Relaxed surfaces of PdO2 (Pnma)

Miller indices refer to the conventional cell with roughly a = 20.5 Å, b = 3.1 Å, c = 4.2 Å. A slab's termination, or an adsorbate's site, needn't be the most stable one. Unless it was free, the lattice is the bulk crystal's, which may come from another functional.

A (302) slab (96 O and 48 Pd atoms), relaxed in r2SCAN+rVV10 with the first 78 atoms held:
144
Lattice="3.0523 0 0 0 42.8475 0 0 0 28.9375" pbc="T T F"
Pd 0.763 6.235 11.152
O 0.763 9.69 11.304
O 0.763 2.614 11.383
O 2.289 23.2 11.491
O 2.289 16.125 11.569
Pd 2.289 19.579 11.721
O 0.763 29.598 11.691
Pd 0.763 11.638 11.792
O 0.763 36.808 11.93
Pd 2.289 3.757 12.022
O 2.289 7.182 11.998
O 2.289 0.12 12.235
O 0.763 13.597 12.255
O 0.763 20.728 12.357
Pd 0.763 38.763 12.416
Pd 2.289 9.102 12.479
O 2.289 27.137 12.538
O 2.289 34.269 12.64
O 0.763 4.898 12.66
Pd 0.763 1.262 12.873
O 0.763 40.684 12.896
O 2.289 11.058 12.964
Pd 2.289 36.228 13.103
O 2.289 18.268 13.204
Pd 0.763 28.287 13.173
O 0.763 31.741 13.326
O 0.763 24.666 13.404
O 2.289 2.404 13.512
O 2.289 38.176 13.59
O 0.763 8.801 13.712
Pd 2.289 41.63 13.743
Pd 0.763 33.689 13.813
O 0.763 16.011 13.952
Pd 2.289 25.808 14.043
O 2.289 29.233 14.02
O 2.289 22.171 14.256
O 0.763 35.648 14.276
Pd 0.763 17.967 14.438
O 0.763 42.779 14.378
Pd 2.289 31.153 14.5
O 2.289 6.341 14.559
O 2.289 13.472 14.662
O 0.763 26.949 14.681
O 0.763 19.887 14.918
Pd 0.763 23.313 14.894
O 2.289 33.109 14.986
Pd 2.289 15.431 15.124
Pd 0.763 7.49 15.195
O 2.289 40.319 15.226
O 0.763 10.944 15.347
O 0.763 3.869 15.426
O 2.289 24.455 15.533
O 2.289 17.379 15.612
O 0.763 30.852 15.733
Pd 0.763 12.893 15.835
Pd 2.289 20.834 15.764
O 2.289 8.437 16.041
O 0.763 38.062 15.973
Pd 2.289 5.011 16.065
O 2.289 1.375 16.278
O 0.763 14.851 16.297
O 0.763 21.983 16.399
Pd 2.289 10.357 16.521
Pd 0.763 40.018 16.459
O 2.289 28.392 16.581
O 0.763 6.153 16.703
O 2.289 35.523 16.683
Pd 0.763 2.516 16.916
O 0.763 41.938 16.939
O 2.289 12.313 17.007
Pd 2.289 37.482 17.146
O 2.289 19.523 17.247
Pd 0.763 29.541 17.216
O 0.763 25.92 17.447
O 0.763 32.995 17.368
O 2.289 3.658 17.555
O 2.289 39.431 17.633
Pd 2.289 0.037 17.785
O 2.289 37.965 7.227
O 0.763 1.452 7.461
O 0.763 35.59 7.916
Pd 2.289 2.596 8.15
O 2.289 41.784 8.239
Pd 0.763 37.558 8.363
O 0.763 3.696 8.601
O 2.289 25.916 8.571
O 2.289 33.058 8.646
O 0.763 39.497 8.827
Pd 0.763 0.05 8.903
Pd 2.289 35.035 9.091
O 2.289 17.138 9.249
Pd 0.763 27.077 9.204
O 0.763 30.565 9.307
O 0.763 23.424 9.366
O 2.289 28.26 9.513
O 2.289 1.193 9.551
O 2.289 36.963 9.553
Pd 2.289 40.398 9.71
Pd 0.763 32.509 9.824
O 0.763 14.761 9.918
Pd 2.289 24.543 10.03
O 2.289 20.918 10.214
O 0.763 34.456 10.274
Pd 0.763 16.724 10.383
O 0.763 41.53 10.378
O 2.289 5.094 10.494
Pd 2.289 29.969 10.476
O 2.289 12.21 10.62
O 0.763 25.657 10.703
O 0.763 18.661 10.859
Pd 0.763 22.051 10.855
O 2.289 31.913 11.002
Pd 2.289 14.189 11.085
O 2.289 39.07 11.18
O 0.763 10.036 17.749
O 0.763 17.185 17.933
Pd 0.763 34.931 17.852
Pd 2.289 27.068 18.082
O 2.289 30.459 18.078
O 2.289 23.459 18.227
O 0.763 36.91 18.318
O 0.763 1.189 18.449
Pd 0.763 19.133 18.457
Pd 2.289 32.397 18.554
O 2.289 7.596 18.737
O 2.289 14.631 18.674
O 0.763 28.201 18.724
Pd 0.763 24.572 18.903
O 2.289 34.359 19.019
Pd 2.289 16.584 19.111
Pd 0.763 8.704 19.213
O 0.763 12.117 19.418
O 0.763 20.845 19.419
O 2.289 18.53 19.623
O 2.289 25.69 19.569
Pd 2.289 22.031 19.721
O 0.763 31.982 19.688
Pd 0.763 14.052 19.859
O 2.289 9.609 20.102
O 0.763 16.033 20.288
O 0.763 23.192 20.355
Pd 2.289 11.523 20.617
O 2.289 13.5 21.035
O 0.763 11.131 21.761

A (302) slab (96 O and 48 Pd atoms), relaxed in r2SCAN+rVV10 with the first 82 atoms held:
144
Lattice="3.0523 0 0 0 42.8475 0 0 0 29.6036" pbc="T T F"
Pd 0.763 2.516 11.518
O 2.289 12.313 11.609
Pd 2.289 37.482 11.747
O 2.289 19.523 11.849
Pd 0.763 29.541 11.818
O 0.763 25.92 12.049
O 0.763 32.995 11.97
O 2.289 3.658 12.157
O 2.289 39.431 12.235
Pd 2.289 0.037 12.387
O 0.763 10.056 12.357
Pd 0.763 34.944 12.458
O 0.763 17.266 12.597
Pd 2.289 27.062 12.688
O 2.289 30.488 12.664
O 2.289 23.426 12.901
O 0.763 36.902 12.921
O 0.763 1.186 13.023
Pd 0.763 19.221 13.082
Pd 2.289 32.408 13.145
O 2.289 7.596 13.204
O 2.289 14.727 13.306
O 0.763 28.204 13.326
Pd 0.763 24.567 13.539
O 0.763 21.142 13.563
O 2.289 34.364 13.63
Pd 0.763 8.745 13.84
Pd 2.289 16.686 13.769
O 2.289 41.574 13.87
O 0.763 12.199 13.992
O 0.763 5.124 14.07
O 2.289 25.709 14.178
O 2.289 18.634 14.257
Pd 2.289 22.088 14.409
O 0.763 32.107 14.378
Pd 0.763 14.147 14.48
O 0.763 39.317 14.618
Pd 2.289 6.266 14.709
O 2.289 9.691 14.686
O 2.289 2.629 14.922
O 0.763 16.106 14.942
O 0.763 23.237 15.044
Pd 0.763 41.272 15.104
Pd 2.289 11.611 15.166
O 2.289 29.647 15.226
O 0.763 7.407 15.347
O 2.289 36.778 15.328
O 0.763 0.345 15.584
Pd 0.763 3.771 15.561
O 2.289 13.567 15.652
Pd 2.289 38.737 15.79
O 2.289 20.777 15.892
Pd 0.763 30.796 15.861
O 0.763 34.25 16.013
O 0.763 27.175 16.092
O 2.289 4.913 16.199
O 2.289 40.685 16.278
Pd 2.289 1.292 16.43
O 0.763 11.31 16.399
Pd 0.763 36.198 16.501
O 0.763 18.52 16.639
Pd 2.289 28.317 16.731
O 2.289 31.742 16.707
O 2.289 24.68 16.944
O 0.763 38.157 16.963
O 0.763 2.441 17.066
Pd 0.763 20.476 17.125
O 2.289 8.85 17.247
Pd 2.289 33.662 17.187
O 2.289 15.981 17.349
O 0.763 29.458 17.369
O 0.763 22.396 17.605
Pd 0.763 25.822 17.582
O 2.289 35.618 17.673
Pd 2.289 17.94 17.812
Pd 0.763 9.999 17.882
O 2.289 42.828 17.913
O 0.763 13.453 18.035
O 0.763 6.378 18.113
O 2.289 26.964 18.221
O 2.289 19.889 18.299
Pd 2.289 23.343 18.452
O 2.289 27.361 7.451
O 2.289 18.394 7.895
O 0.763 24.766 8.098
Pd 0.763 28.463 8.215
O 0.763 16.018 8.565
Pd 2.289 25.864 8.8
O 2.289 29.538 8.767
O 2.289 22.2 8.867
Pd 0.763 17.981 9.029
O 2.289 6.339 9.206
O 2.289 13.475 9.267
O 0.763 19.921 9.493
Pd 0.763 23.322 9.533
O 0.763 26.962 9.502
Pd 2.289 15.45 9.734
Pd 0.763 7.499 9.836
O 0.763 10.959 9.936
O 2.289 40.437 9.917
O 0.763 3.874 10.021
O 2.289 8.672 10.163
O 2.289 17.376 10.216
O 2.289 24.436 10.21
Pd 0.763 12.912 10.438
Pd 2.289 20.835 10.359
O 0.763 38.06 10.582
Pd 2.289 4.99 10.684
O 2.289 1.381 10.879
O 0.763 14.855 10.908
O 0.763 21.98 11.008
Pd 2.289 10.381 11.12
Pd 0.763 40.023 11.05
O 2.289 28.39 11.177
O 2.289 35.511 11.283
O 0.763 6.106 11.353
O 0.763 41.963 11.527
O 0.763 33.235 18.343
Pd 0.763 15.39 18.518
O 0.763 40.493 18.587
Pd 2.289 7.526 18.748
O 2.289 10.918 18.744
O 2.289 3.917 18.891
O 0.763 17.368 18.984
O 0.763 24.491 19.117
Pd 0.763 42.438 19.124
Pd 2.289 12.855 19.22
O 2.289 37.943 19.262
O 0.763 8.659 19.39
Pd 0.763 5.029 19.567
O 2.289 14.817 19.685
O 0.763 35.407 19.834
Pd 2.289 39.882 19.753
O 0.763 1.295 20.094
O 2.289 6.147 20.234
O 2.289 41.818 20.288
Pd 2.289 2.485 20.388
O 0.763 12.441 20.354
Pd 0.763 37.309 20.397
O 0.763 39.287 20.918
O 0.763 3.648 21.019
Pd 2.289 34.708 20.96
O 2.289 36.621 21.523
O 0.763 33.993 21.896

A (201) slab (48 O and 24 Pd atoms), relaxed in r2SCAN+rVV10 with the first 31 atoms held:
72
Lattice="3.0523 0 0 0 22.1435 0 0 0 27.7688" pbc="T T F"
Pd 2.289 7.677 11.583
Pd 2.289 13.042 11.55
O 2.289 15.034 11.855
O 2.289 4.075 12.128
O 0.763 8.872 12.115
O 0.763 20.056 12.387
Pd 0.763 5.27 12.659
Pd 0.763 22.048 12.692
O 0.763 12.855 12.806
O 0.763 1.861 12.995
O 2.289 6.466 13.191
O 2.289 17.593 13.325
Pd 2.289 19.586 13.607
Pd 2.289 2.881 13.751
O 2.289 10.482 13.875
O 2.289 21.571 13.915
O 0.763 15.138 14.239
O 0.763 4.083 14.279
Pd 0.763 11.684 14.402
Pd 0.763 17.123 14.547
O 0.763 19.116 14.828
O 0.763 8.1 14.963
O 2.289 12.704 15.159
O 2.289 1.711 15.348
Pd 2.289 9.295 15.495
Pd 2.289 14.66 15.462
O 2.289 16.652 15.767
O 2.289 5.693 16.039
O 0.763 10.49 16.026
O 0.763 21.675 16.298
Pd 0.763 1.523 16.603
O 0.763 4.941 7.247
O 2.289 20.748 7.606
Pd 2.289 6.144 7.829
O 2.289 2.504 8.248
O 0.763 7.279 8.184
O 0.763 18.44 8.485
Pd 0.763 3.676 8.807
Pd 0.763 20.438 8.773
O 0.763 0.272 9.054
O 2.289 4.873 9.35
O 2.289 15.965 9.415
Pd 2.289 17.977 9.699
Pd 2.289 1.259 9.84
O 2.289 8.862 9.975
O 2.289 19.937 10.009
O 0.763 13.517 10.321
O 0.763 2.448 10.4
Pd 0.763 10.083 10.464
Pd 0.763 15.512 10.634
O 2.289 11.281 10.692
O 0.763 17.49 10.922
O 0.763 6.483 11.057
O 2.289 0.082 11.431
Pd 0.763 6.89 16.563
O 0.763 14.469 16.715
O 2.289 8.085 17.097
O 2.289 19.207 17.244
O 0.763 3.285 17.467
Pd 2.289 21.19 17.519
Pd 2.289 4.481 17.696
O 2.289 1.043 17.831
O 2.289 12.16 17.96
O 0.763 5.715 18.182
O 0.763 16.755 18.186
Pd 0.763 13.312 18.317
Pd 0.763 18.723 18.47
O 0.763 20.737 18.738
O 2.289 14.308 19.102
Pd 2.289 16.263 19.434
O 2.289 18.267 19.685
O 0.763 15.973 20.608
